Relaxed structures: Sb(0001) on SrO(001) (rock salt structure)

The metal film is strained to fit the substrate, and the learned potential PET-MAD placed it. DFT then relaxed the substrate's upper half and the film's two nearest planes, with the rest of the film rigid.

The interface (40 O, 48 Sb and 40 Sr atoms), relaxed in r2SCAN+rVV10:
128
Lattice="7.2695 0 0 0 18.1736 0 0 0 31.5273" pbc="T T F"
Sr 0 -0.001 5.5
Sr 3.635 -0.001 5.5
Sr 0 3.634 5.5
Sr 3.635 3.634 5.5
Sr 0 7.269 5.5
Sr 3.635 7.269 5.5
Sr 0 10.903 5.5
Sr 3.635 10.903 5.5
Sr 0 14.538 5.5
Sr 3.635 14.538 5.5
O 1.817 1.817 5.555
O 5.452 1.817 5.555
O 1.817 5.451 5.555
O 5.452 5.451 5.555
O 1.817 9.086 5.555
O 5.452 9.086 5.555
O 1.817 12.721 5.555
O 5.452 12.721 5.555
O 1.817 16.355 5.555
O 5.452 16.355 5.555
O 0 0 8.036
O 3.635 0 8.036
Sr 1.817 1.817 8.036
Sr 5.452 1.817 8.036
O 0 3.635 8.036
O 3.635 3.635 8.036
Sr 1.817 5.452 8.036
Sr 5.452 5.452 8.036
O 0 7.27 8.036
O 3.635 7.27 8.036
Sr 1.817 9.087 8.036
Sr 5.452 9.087 8.036
O 0 10.904 8.036
O 3.635 10.904 8.036
Sr 1.817 12.722 8.036
Sr 5.452 12.722 8.036
O 0 14.539 8.036
O 3.635 14.539 8.036
Sr 1.817 16.356 8.036
Sr 5.452 16.356 8.036
Sr 0.008 0.001 10.617
Sr 3.644 0 10.617
Sr 0.014 3.635 10.617
Sr 3.638 3.635 10.617
O 5.461 5.452 10.646
Sr 0.011 7.268 10.614
Sr 3.64 7.268 10.614
Sr 0.005 10.906 10.613
Sr 3.646 10.906 10.614
O 1.826 12.722 10.647
Sr 0.003 14.54 10.617
Sr 3.648 14.54 10.617
O 1.826 1.816 10.662
O 5.46 1.819 10.652
O 1.825 5.453 10.666
O 1.825 9.088 10.652
O 5.46 9.086 10.652
O 5.46 12.722 10.665
O 1.826 16.355 10.651
O 5.46 16.358 10.663
O 0.011 0.005 13.113
O 0.012 3.638 13.112
O 3.644 3.635 13.111
O 0.011 7.266 13.11
O 3.645 7.272 13.106
O 0.01 10.902 13.106
O 3.646 10.909 13.109
O 0.009 14.54 13.111
O 3.647 14.538 13.114
O 3.646 18.17 13.113
Sr 1.835 1.811 13.194
Sr 5.466 1.826 13.17
Sr 1.836 5.455 13.204
Sr 5.466 5.452 13.158
Sr 1.831 9.094 13.17
Sr 5.465 9.08 13.17
Sr 1.83 12.724 13.16
Sr 5.47 12.719 13.202
Sr 1.831 16.35 13.167
Sr 5.47 16.364 13.197
Sb 4.984 14.706 16.544
Sb 5.002 1.075 16.604
Sb 1.353 3.36 16.551
Sb 5.013 5.63 16.633
Sb 1.362 7.901 16.581
Sb 4.994 10.172 16.588
Sb 1.379 12.432 16.633
Sb 1.37 16.991 16.61
Sb 2.532 1.096 18.085
Sb 6.182 3.347 18.1
Sb 2.524 5.625 18.073
Sb 6.18 7.907 18.106
Sb 2.544 10.162 18.116
Sb 6.159 12.446 18.075
Sb 2.548 14.717 18.101
Sb 6.163 16.97 18.078
Sb 7.258 1.082 20.409
Sb 3.623 3.353 20.409
Sb 7.258 5.625 20.409
Sb 3.623 7.897 20.409
Sb 7.258 10.168 20.409
Sb 3.623 12.44 20.409
Sb 7.258 14.712 20.409
Sb 3.623 16.983 20.409
Sb 4.835 1.082 21.919
Sb 1.2 3.353 21.919
Sb 4.835 5.625 21.919
Sb 1.2 7.897 21.919
Sb 4.835 10.168 21.919
Sb 1.2 12.44 21.919
Sb 4.835 14.712 21.919
Sb 1.2 16.983 21.919
Sb 2.412 1.082 24.19
Sb 6.046 3.353 24.19
Sb 2.412 5.625 24.19
Sb 6.046 7.897 24.19
Sb 2.412 10.168 24.19
Sb 6.046 12.44 24.19
Sb 2.412 14.712 24.19
Sb 6.046 16.983 24.19
Sb 7.258 1.082 25.7
Sb 3.623 3.353 25.7
Sb 7.258 5.625 25.7
Sb 3.623 7.897 25.7
Sb 7.258 10.168 25.7
Sb 3.623 12.44 25.7
Sb 7.258 14.712 25.7
Sb 3.623 16.983 25.7

The substrate's slab alone (40 O and 40 Sr atoms), relaxed in r2SCAN+rVV10:
80
Lattice="7.2695 0 0 0 18.1736 0 0 0 31.5273" pbc="T T F"
Sr 0 -0.001 5.5
Sr 3.635 -0.001 5.5
Sr 0 3.634 5.5
Sr 3.635 3.634 5.5
Sr 0 7.269 5.5
Sr 3.635 7.269 5.5
Sr 0 10.903 5.5
Sr 3.635 10.903 5.5
Sr 0 14.538 5.5
Sr 3.635 14.538 5.5
O 1.817 1.817 5.555
O 5.452 1.817 5.555
O 1.817 5.451 5.555
O 5.452 5.451 5.555
O 1.817 9.086 5.555
O 5.452 9.086 5.555
O 1.817 12.721 5.555
O 5.452 12.721 5.555
O 1.817 16.355 5.555
O 5.452 16.355 5.555
O 0 0 8.036
O 3.635 0 8.036
Sr 1.817 1.817 8.036
Sr 5.452 1.817 8.036
O 0 3.635 8.036
O 3.635 3.635 8.036
Sr 1.817 5.452 8.036
Sr 5.452 5.452 8.036
O 0 7.27 8.036
O 3.635 7.27 8.036
Sr 1.817 9.087 8.036
Sr 5.452 9.087 8.036
O 0 10.904 8.036
O 3.635 10.904 8.036
Sr 1.817 12.722 8.036
Sr 5.452 12.722 8.036
O 0 14.539 8.036
O 3.635 14.539 8.036
Sr 1.817 16.356 8.036
Sr 5.452 16.356 8.036
Sr 0 0 10.616
Sr 3.635 0 10.616
O 1.817 1.817 10.644
O 5.452 1.817 10.644
Sr 0 3.635 10.616
Sr 3.635 3.635 10.616
O 1.817 5.452 10.644
O 5.452 5.452 10.644
Sr 0 7.269 10.616
Sr 3.635 7.269 10.616
O 1.817 9.086 10.644
O 5.452 9.086 10.644
Sr 0 10.904 10.616
Sr 3.635 10.904 10.616
O 1.817 12.721 10.644
O 5.452 12.721 10.644
Sr 0 14.539 10.616
Sr 3.635 14.539 10.616
O 1.817 16.356 10.644
O 5.452 16.356 10.644
O 0 0 13.099
O 3.635 0 13.099
O 0 3.634 13.099
O 3.635 3.634 13.099
O 0 7.269 13.099
O 3.635 7.269 13.099
O 0 10.904 13.099
O 3.635 10.904 13.099
O 0 14.538 13.099
O 3.635 14.538 13.099
Sr 1.817 1.817 13.16
Sr 5.452 1.817 13.16
Sr 1.817 5.452 13.16
Sr 5.452 5.452 13.16
Sr 1.817 9.087 13.16
Sr 5.452 9.087 13.16
Sr 1.817 12.721 13.16
Sr 5.452 12.721 13.16
Sr 1.817 16.356 13.16
Sr 5.452 16.356 13.16

The strained film alone (48 Sb atoms), relaxed in r2SCAN+rVV10:
48
Lattice="7.2695 0 0 0 18.1736 0 0 0 31.5273" pbc="T T F"
Sb 5.349 1.093 15.382
Sb 1.714 3.365 15.382
Sb 5.349 5.637 15.382
Sb 1.714 7.908 15.382
Sb 5.349 10.18 15.382
Sb 1.714 12.452 15.382
Sb 5.349 14.724 15.382
Sb 1.714 16.995 15.382
Sb 2.875 1.094 16.878
Sb 6.509 3.365 16.878
Sb 2.875 5.637 16.878
Sb 6.509 7.909 16.878
Sb 2.875 10.18 16.878
Sb 6.509 12.452 16.878
Sb 2.875 14.724 16.878
Sb 6.509 16.995 16.878
Sb 0.317 1.092 19.196
Sb 3.952 3.363 19.196
Sb 0.317 5.635 19.196
Sb 3.952 7.907 19.196
Sb 0.317 10.179 19.196
Sb 3.952 12.45 19.196
Sb 0.317 14.722 19.196
Sb 3.952 16.994 19.196
Sb 5.163 1.092 20.706
Sb 1.529 3.363 20.706
Sb 5.163 5.635 20.706
Sb 1.529 7.907 20.706
Sb 5.163 10.179 20.706
Sb 1.529 12.45 20.706
Sb 5.163 14.722 20.706
Sb 1.529 16.994 20.706
Sb 2.74 1.092 22.977
Sb 6.375 3.364 22.977
Sb 2.74 5.635 22.977
Sb 6.375 7.907 22.977
Sb 2.74 10.179 22.977
Sb 6.375 12.45 22.977
Sb 2.74 14.722 22.977
Sb 6.375 16.994 22.977
Sb 0.317 1.092 24.488
Sb 3.952 3.363 24.488
Sb 0.317 5.635 24.488
Sb 3.952 7.907 24.488
Sb 0.317 10.179 24.488
Sb 3.952 12.45 24.488
Sb 0.317 14.722 24.488
Sb 3.952 16.994 24.488
